Relaxed crystal structures

PdAg2Se (Cmcm), relaxed in r2SCAN:
{"group": "Cmcm", "cell": {"a": 8.139, "b": 6.251, "c": 5.827}, "sites": [["Pd", "4a", 0, 0, 0], ["Ag", "8g", 0.1865, 0.3107, 0.25], ["Se", "4c", 0, 0.6874, 0.25]]}

PdHg3 (Cmcm), relaxed in r2SCAN:
{"group": "Cmcm", "cell": {"a": 10.199, "b": 6.072, "c": 5.706}, "sites": [["Pd", "4a", 0, 0, 0], ["Hg", "8g", 0.1994, 0.2026, 0.25], ["Hg", "4c", 0, 0.606, 0.25]]}

AgHg3 (Cmcm), relaxed in r2SCAN:
{"group": "Cmcm", "cell": {"a": 8.438, "b": 7.171, "c": 6.254}, "sites": [["Hg", "4a", 0, 0, 0], ["Hg", "8g", 0.1894, 0.3349, 0.25], ["Ag", "4c", 0, 0.6598, 0.25]]}

AgHg3 (Cmcm), relaxed in revTPSS:
{"group": "Cmcm", "cell": {"a": 8.289, "b": 7.501, "c": 5.406}, "sites": [["Hg", "4a", 0, 0, 0], ["Hg", "8g", 0.1882, 0.3308, 0.25], ["Ag", "4c", 0, 0.645, 0.25]]}

PtAg2S (Cmcm), relaxed in r2SCAN:
{"group": "Cmcm", "cell": {"a": 8.28, "b": 5.753, "c": 5.906}, "sites": [["Pt", "4a", 0, 0, 0], ["Ag", "8g", 0.1939, 0.3211, 0.25], ["S", "4c", 0, 0.6928, 0.25]]}

PdAu2Se (Cmcm), relaxed in r2SCAN:
{"group": "Cmcm", "cell": {"a": 9.058, "b": 5.361, "c": 6.09}, "sites": [["Pd", "4a", 0, 0, 0], ["Au", "8g", 0.2102, 0.2659, 0.25], ["Se", "4c", 0, 0.6431, 0.25]]}

Hg (P4/mmm), relaxed in r2SCAN:
{"group": "P4/mmm", "cell": {"a": 5.897, "c": 3.097}, "sites": [["Hg", "1a", 0, 0, 0], ["Hg", "1d", 0.5, 0.5, 0.5], ["Hg", "2e", 0, 0.5, 0.5]]}

Hg (P6/mmm), relaxed in r2SCAN:
{"group": "P6/mmm", "cell": {"a": 6.316, "c": 3.055}, "sites": [["Hg", "1a", 0, 0, 0], ["Hg", "3g", 0.5, 0, 0.5]]}

PdAg2Te (Cmcm), relaxed in r2SCAN:
{"group": "Cmcm", "cell": {"a": 8.291, "b": 6.892, "c": 5.788}, "sites": [["Pd", "4a", 0, 0, 0], ["Ag", "8g", 0.175, 0.291, 0.25], ["Te", "4c", 0, 0.687, 0.25]]}

TlAuSe2 (Cmcm), relaxed in r2SCAN:
{"group": "Cmcm", "cell": {"a": 7.333, "b": 10.978, "c": 6.562}, "sites": [["Au", "4a", 0, 0, 0], ["Se", "8g", 0.2308, 0.0726, 0.25], ["Tl", "4c", 0, 0.3367, 0.25]]}

TlAgSe2 (Cmcm), relaxed in r2SCAN:
{"group": "Cmcm", "cell": {"a": 7.255, "b": 10.349, "c": 5.873}, "sites": [["Ag", "4a", 0, 0, 0], ["Se", "8g", 0.2401, 0.1124, 0.25], ["Tl", "4c", 0, 0.365, 0.25]]}

TlPdSe2 (Cmcm), relaxed in r2SCAN:
{"group": "Cmcm", "cell": {"a": 7.332, "b": 9.266, "c": 6.173}, "sites": [["Pd", "4a", 0, 0, 0], ["Se", "8g", 0.2268, 0.1025, 0.25], ["Tl", "4c", 0, 0.3648, 0.25]]}

Pd2AgSe (Cmcm), relaxed in r2SCAN:
{"group": "Cmcm", "cell": {"a": 7.063, "b": 7.073, "c": 5.38}, "sites": [["Ag", "4a", 0, 0, 0], ["Pd", "8g", 0.2002, 0.3103, 0.25], ["Se", "4c", 0, 0.633, 0.25]]}
